Relaxed surfaces of ZrAl2 (P63/mmc)

Miller indices refer to the conventional cell with roughly a = 5.3 Å, c = 8.7 Å. A slab's termination, or an adsorbate's site, needn't be the most stable one. Unless it was free, the lattice is the bulk crystal's, which may come from another functional.

A (10-10) slab (16 Al and 8 Zr atoms), relaxed in r2SCAN:
24
Lattice="5.2823 0 0 0 8.7298 0 0 0 22.7001" pbc="T T F"
Al 2.641 6.547 7.34
Zr 0 5 7.682
Zr 0 8.094 7.682
Al 1.241 2.182 8.252
Al 4.041 2.182 8.252
Al 2.641 4.366 9.04
Al 2.641 8.729 9.04
Al 1.289 6.547 9.844
Al 3.993 6.547 9.844
Zr 0 0.563 10.548
Zr 0 3.802 10.548
Al 2.641 2.182 10.596
Al 0 6.547 12.105
Zr 2.641 4.928 12.152
Zr 2.641 8.167 12.152
Al 1.352 2.182 12.856
Al 3.93 2.182 12.856
Al 0 0.001 13.661
Al 0 4.364 13.661
Al 1.4 6.547 14.448
Al 3.882 6.547 14.448
Zr 2.641 0.635 15.019
Zr 2.641 3.73 15.019
Al 0 2.182 15.36

A (10-10) slab with H added as an adsorbate (32 Al, 1 H and 16 Zr atoms), relaxed in r2SCAN with the first 24 atoms held:
49
Lattice="5.2823 8.7298 0 -5.2823 8.7298 0 0 0 22.7001" pbc="T T F"
Al -2.641 6.547 6.09
Al 2.641 6.547 6.09
Zr 0 5 6.432
Zr 0 8.094 6.432
Zr 0 13.73 6.432
Zr 0 16.824 6.432
Al -1.241 2.182 7.002
Al 1.241 2.182 7.002
Al -1.241 10.912 7.002
Al 1.241 10.912 7.002
Al -2.641 4.366 7.79
Al 2.641 4.366 7.79
Al -2.641 8.729 7.79
Al 2.641 8.729 7.79
Al -1.289 6.547 8.594
Al 1.289 6.547 8.594
Al -1.289 15.277 8.594
Al 1.289 15.277 8.594
Zr 0 0.563 9.298
Zr 0 3.802 9.298
Zr 0 9.293 9.298
Al -2.641 10.912 9.346
Al 2.641 10.912 9.346
Zr 0 12.532 9.298
Zr -2.641 4.938 10.889
Zr 2.641 4.92 10.908
Al 0 6.548 10.854
Zr -2.641 8.175 10.908
Zr 2.641 8.158 10.889
Al 0 15.277 10.854
Al -3.928 10.912 11.609
Al -1.351 10.912 11.607
Al 1.352 10.912 11.592
Al 3.934 10.912 11.592
Al 0.005 4.365 12.411
Al -5.277 8.73 12.412
Al -0.001 8.729 12.415
Al -0.001 13.095 12.414
Al -3.881 6.547 13.203
Al -1.397 6.547 13.202
Al 1.402 6.548 13.203
Al 3.885 6.547 13.202
Zr -2.641 9.395 13.807
Zr 2.646 9.354 13.761
Zr -2.641 12.429 13.807
Zr 2.646 12.471 13.761
Al -0.08 2.183 14.063
Al 0.093 10.913 14.059
H -2.644 10.913 15.122

A (10-10) slab with H added as an adsorbate (32 Al, 1 H and 16 Zr atoms), relaxed in r2SCAN with the first 24 atoms held:
49
Lattice="5.2823 8.7298 0 -5.2823 8.7298 0 0 0 22.7001" pbc="T T F"
Al -2.641 6.547 6.09
Al 2.641 6.547 6.09
Zr 0 5 6.432
Zr 0 8.094 6.432
Zr 0 13.73 6.432
Zr 0 16.824 6.432
Al -1.241 2.182 7.002
Al 1.241 2.182 7.002
Al -1.241 10.912 7.002
Al 1.241 10.912 7.002
Al -2.641 4.366 7.79
Al 2.641 4.366 7.79
Al -2.641 8.729 7.79
Al 2.641 8.729 7.79
Al -1.289 6.547 8.594
Al 1.289 6.547 8.594
Al -1.289 15.277 8.594
Al 1.289 15.277 8.594
Zr 0 0.563 9.298
Zr 0 3.802 9.298
Zr 0 9.293 9.298
Al -2.641 10.912 9.346
Al 2.641 10.912 9.346
Zr 0 12.532 9.298
Al 0.006 15.268 10.848
Zr -2.632 4.927 10.905
Zr 2.644 4.926 10.917
Al -0.01 6.547 10.864
Zr 2.641 8.149 10.907
Zr -2.657 8.169 10.88
Al -3.938 10.923 11.607
Al -1.355 10.917 11.6
Al 1.359 10.896 11.615
Al 3.93 10.917 11.621
Al -5.277 8.731 12.396
Al -0.034 8.742 12.373
Al 0.019 13.074 12.394
Al 0.003 4.386 12.457
Al -3.881 6.542 13.177
Al 3.921 6.521 13.157
Al -1.407 6.567 13.215
Al 1.406 6.628 13.278
Zr 2.658 9.286 13.787
Zr -2.654 9.353 13.752
Zr -2.626 12.452 13.773
Zr 2.627 12.477 13.779
Al -0.001 2.18 14.111
Al -0.002 10.891 14.104
H 1.53 7.796 14.6

A (10-10) slab with H added as an adsorbate (32 Al, 1 H and 16 Zr atoms), relaxed in r2SCAN with the first 24 atoms held:
49
Lattice="5.2823 8.7298 0 -5.2823 8.7298 0 0 0 22.7001" pbc="T T F"
Al -2.641 6.547 6.09
Al 2.641 6.547 6.09
Zr 0 5 6.432
Zr 0 8.094 6.432
Zr 0 13.73 6.432
Zr 0 16.824 6.432
Al -1.241 2.182 7.002
Al 1.241 2.182 7.002
Al -1.241 10.912 7.002
Al 1.241 10.912 7.002
Al -2.641 4.366 7.79
Al 2.641 4.366 7.79
Al -2.641 8.729 7.79
Al 2.641 8.729 7.79
Al -1.289 6.547 8.594
Al 1.289 6.547 8.594
Al -1.289 15.277 8.594
Al 1.289 15.277 8.594
Zr 0 0.563 9.298
Zr 0 3.802 9.298
Zr 0 9.293 9.298
Al -2.641 10.912 9.346
Al 2.641 10.912 9.346
Zr 0 12.532 9.298
Al 0.027 6.549 10.842
Al -0.027 15.279 10.842
Zr -2.641 4.945 10.885
Zr 2.641 4.927 10.908
Zr 2.641 8.172 10.894
Zr -2.641 8.154 10.966
Al -3.934 10.912 11.606
Al -1.348 10.912 11.606
Al 1.354 10.913 11.609
Al 3.928 10.913 11.609
Al 0.008 4.364 12.402
Al 0.017 8.738 12.43
Al 5.265 8.738 12.43
Al -0.008 13.094 12.402
Al -3.9 6.52 13.145
Al -1.382 6.52 13.145
Al 1.401 6.556 13.2
Al 3.881 6.556 13.2
Zr 2.641 9.33 13.775
Zr -2.641 9.418 13.77
Zr -2.641 12.451 13.767
Zr 2.641 12.521 13.757
Al -0.017 2.195 14.118
Al 0.017 10.925 14.118
H -2.641 5.804 14.44

A (11-20) slab with H added as an adsorbate (32 Al, 1 H and 16 Zr atoms), relaxed in r2SCAN with the first 26 atoms held:
49
Lattice="8.7298 0 0 0 9.1492 0 0 0 25.499" pbc="T T F"
Al 2.182 4.086 6.323
Al 6.547 5.063 6.323
Al 2.182 1.596 7.399
Al 6.547 7.553 7.399
Al 0 0 7.572
Al 4.365 0 7.572
Zr 4.871 3.087 7.612
Zr 8.224 3.087 7.612
Zr 0.506 6.063 7.612
Zr 3.859 6.063 7.612
Al 6.547 0.781 8.786
Al 2.182 3.757 8.844
Al 6.547 5.392 8.844
Al 2.182 8.369 8.786
Zr 0.574 1.528 10.175
Zr 3.791 1.528 10.175
Al 6.547 3.002 10.166
Al 0 4.575 10.203
Al 4.365 4.575 10.203
Al 2.182 6.147 10.166
Zr 4.938 7.621 10.175
Zr 8.156 7.621 10.175
Al 6.547 0.768 11.423
Al 2.182 8.381 11.423
Al 2.182 3.807 11.576
Al 6.547 5.343 11.576
Al 0.003 0.003 12.801
Al 4.362 0.003 12.801
Al 2.182 1.579 12.848
Zr 4.936 3.041 12.83
Zr 8.159 3.041 12.83
Zr 0.569 6.1 12.825
Zr 3.796 6.1 12.825
Al 6.547 7.578 12.829
Al 6.547 0.825 14.158
Al 2.182 3.805 14.217
Al 6.547 5.372 14.216
Al 2.182 8.335 14.154
Zr 0.487 1.501 15.409
Zr 3.878 1.501 15.409
Al 0.003 4.591 15.433
Al 4.362 4.591 15.433
Zr 4.872 7.664 15.396
Zr 8.223 7.664 15.396
Al 6.547 3.019 15.566
Al 2.182 6.186 15.601
H 6.547 7.826 16.586
Al 6.547 0.553 16.683
Al 2.182 8.678 16.667

A (11-20) slab with H added as an adsorbate (32 Al, 1 H and 16 Zr atoms), relaxed in r2SCAN with the first 26 atoms held:
49
Lattice="8.7298 0 0 0 9.1492 0 0 0 25.499" pbc="T T F"
Al 2.182 4.086 6.323
Al 6.547 5.063 6.323
Al 2.182 1.596 7.399
Al 6.547 7.553 7.399
Al 0 0 7.572
Al 4.365 0 7.572
Zr 4.871 3.087 7.612
Zr 8.224 3.087 7.612
Zr 0.506 6.063 7.612
Zr 3.859 6.063 7.612
Al 6.547 0.781 8.786
Al 2.182 3.757 8.844
Al 6.547 5.392 8.844
Al 2.182 8.369 8.786
Zr 0.574 1.528 10.175
Zr 3.791 1.528 10.175
Al 6.547 3.002 10.166
Al 0 4.575 10.203
Al 4.365 4.575 10.203
Al 2.182 6.147 10.166
Zr 4.938 7.621 10.175
Zr 8.156 7.621 10.175
Al 6.547 0.768 11.423
Al 2.182 8.381 11.423
Al 2.182 3.807 11.576
Al 6.547 5.343 11.576
Al 2.179 1.576 12.841
Zr 4.923 3.037 12.819
Zr 8.148 3.038 12.84
Zr 0.573 6.092 12.849
Zr 3.804 6.102 12.812
Al 6.554 7.572 12.835
Al 0 9.148 12.807
Al 4.369 9.147 12.798
Al 6.545 0.81 14.167
Al 2.175 3.799 14.243
Al 6.507 5.335 14.171
Al 2.188 8.359 14.155
Zr 0.509 1.498 15.403
Zr 3.856 1.481 15.38
Al 4.38 4.557 15.433
Al 8.696 4.628 15.443
Zr 4.88 7.649 15.395
Zr 8.224 7.594 15.43
Al 2.278 6.196 15.51
Al 6.527 2.956 15.602
H 8.27 5.835 16.591
Al 6.586 0.457 16.683
Al 2.184 8.65 16.675

A (0001) slab (8 Al and 4 Zr atoms), relaxed in r2SCAN with the first 6 atoms held:
12
Lattice="5.2823 0 0 -2.6412 4.5746 0 0 0 22.1115" pbc="T T F"
Al 1.353 0.781 10.247
Al 3.929 0.781 10.247
Al 2.641 3.012 10.247
Zr 0 3.05 11.865
Al 0 0 12.429
Zr 2.641 1.525 12.993
Zr 2.641 1.525 7.671
Al 0 0 7.869
Zr 0 3.05 8.779
Al 0 1.558 14.536
Al -1.292 3.796 14.536
Al 1.292 3.796 14.536

A (0001) slab (8 Al and 4 Zr atoms), relaxed in r2SCAN with the first 6 atoms held:
12
Lattice="5.2823 0 0 -2.6412 4.5746 0 0 0 22.1115" pbc="T T F"
Zr 2.641 1.525 6.421
Al 0 0 6.619
Zr 0 3.05 7.529
Al 1.353 0.781 8.997
Al 3.929 0.781 8.997
Al 2.641 3.012 8.997
Zr 0 3.05 10.631
Al 0 0 11.169
Zr 2.641 1.525 11.901
Al 0 1.555 13.317
Al -1.294 3.797 13.317
Al 1.294 3.797 13.317

A (0001) slab (8 Al and 4 Zr atoms), relaxed in r2SCAN with the first 6 atoms held:
12
Lattice="5.2823 0 0 -2.6412 4.5746 0 0 0 22.1115" pbc="T T F"
Al 0 1.558 6.325
Al -1.292 3.796 6.325
Al 1.292 3.796 6.325
Zr 2.641 1.525 7.868
Al 0 0 8.432
Zr 0 3.05 8.997
Al 1.347 0.778 10.652
Al 3.935 0.778 10.652
Al 2.641 3.019 10.652
Zr 0 3.05 12.101
Al 0 0 13.02
Zr 2.641 1.525 13.215

A (0001) slab with H added as an adsorbate (24 Al, 1 H and 12 Zr atoms), relaxed in r2SCAN with the first 18 atoms held:
37
Lattice="0 9.1492 0 -7.9235 4.5746 0 0 0 22.1115" pbc="T T F"
Al 0 1.558 6.325
Al -6.574 3.796 6.325
Al -3.99 3.796 6.325
Al -1.292 3.796 6.325
Al -2.641 6.133 6.325
Al -6.632 8.37 6.325
Al -3.933 8.37 6.325
Al -1.349 8.37 6.325
Al -5.282 10.707 6.325
Zr -2.641 1.525 7.868
Zr -5.282 6.099 7.868
Zr 0 6.099 7.868
Al 0 0 8.432
Al -2.641 4.575 8.432
Al -5.282 9.149 8.432
Zr -5.282 3.05 8.997
Zr 0 3.05 8.997
Zr -2.641 7.624 8.997
Al -3.992 5.355 10.646
Al -3.932 9.929 10.646
Al -2.632 3.016 10.656
Al -6.574 5.344 10.656
Al -1.293 5.346 10.655
Al -5.292 7.59 10.656
Al 0 7.593 10.661
Al -6.631 9.921 10.655
Al -1.35 9.918 10.656
Zr -5.277 3.049 12.099
Zr -2.647 7.623 12.099
Zr 0 3.069 12.176
Al 0 0.022 13.023
Al -2.694 4.575 12.984
Al -5.23 9.15 12.984
Zr -5.27 6.077 13.221
Zr 0 6.093 13.221
Zr -2.654 10.652 13.221
H 0 4.198 13.814

A (0001) slab with H added as an adsorbate (24 Al, 1 H and 12 Zr atoms), relaxed in r2SCAN with the first 18 atoms held:
37
Lattice="0 9.1492 0 -7.9235 4.5746 0 0 0 22.1115" pbc="T T F"
Al 0 1.558 6.325
Al -6.574 3.796 6.325
Al -3.99 3.796 6.325
Al -1.292 3.796 6.325
Al -2.641 6.133 6.325
Al -6.632 8.37 6.325
Al -3.933 8.37 6.325
Al -1.349 8.37 6.325
Al -5.282 10.707 6.325
Zr -2.641 1.525 7.868
Zr -5.282 6.099 7.868
Zr 0 6.099 7.868
Al 0 0 8.432
Al -2.641 4.575 8.432
Al -5.282 9.149 8.432
Zr -5.282 3.05 8.997
Zr 0 3.05 8.997
Zr -2.641 7.624 8.997
Al -1.345 0.78 10.649
Al -6.578 5.354 10.649
Al 0 7.575 10.616
Al -2.645 3.019 10.658
Al -3.991 5.353 10.661
Al -1.298 5.35 10.654
Al -5.279 7.593 10.658
Al -6.625 9.925 10.654
Al -3.933 9.927 10.661
Zr 0 3.052 12.114
Zr -2.633 7.626 12.116
Zr -5.291 12.201 12.116
Al -2.658 4.578 13.025
Al 0 9.035 12.951
Al -5.266 9.153 13.025
Zr -2.609 1.522 13.221
Zr -5.315 6.097 13.221
Zr 0 6.088 13.217
H 0 1.63 13.684
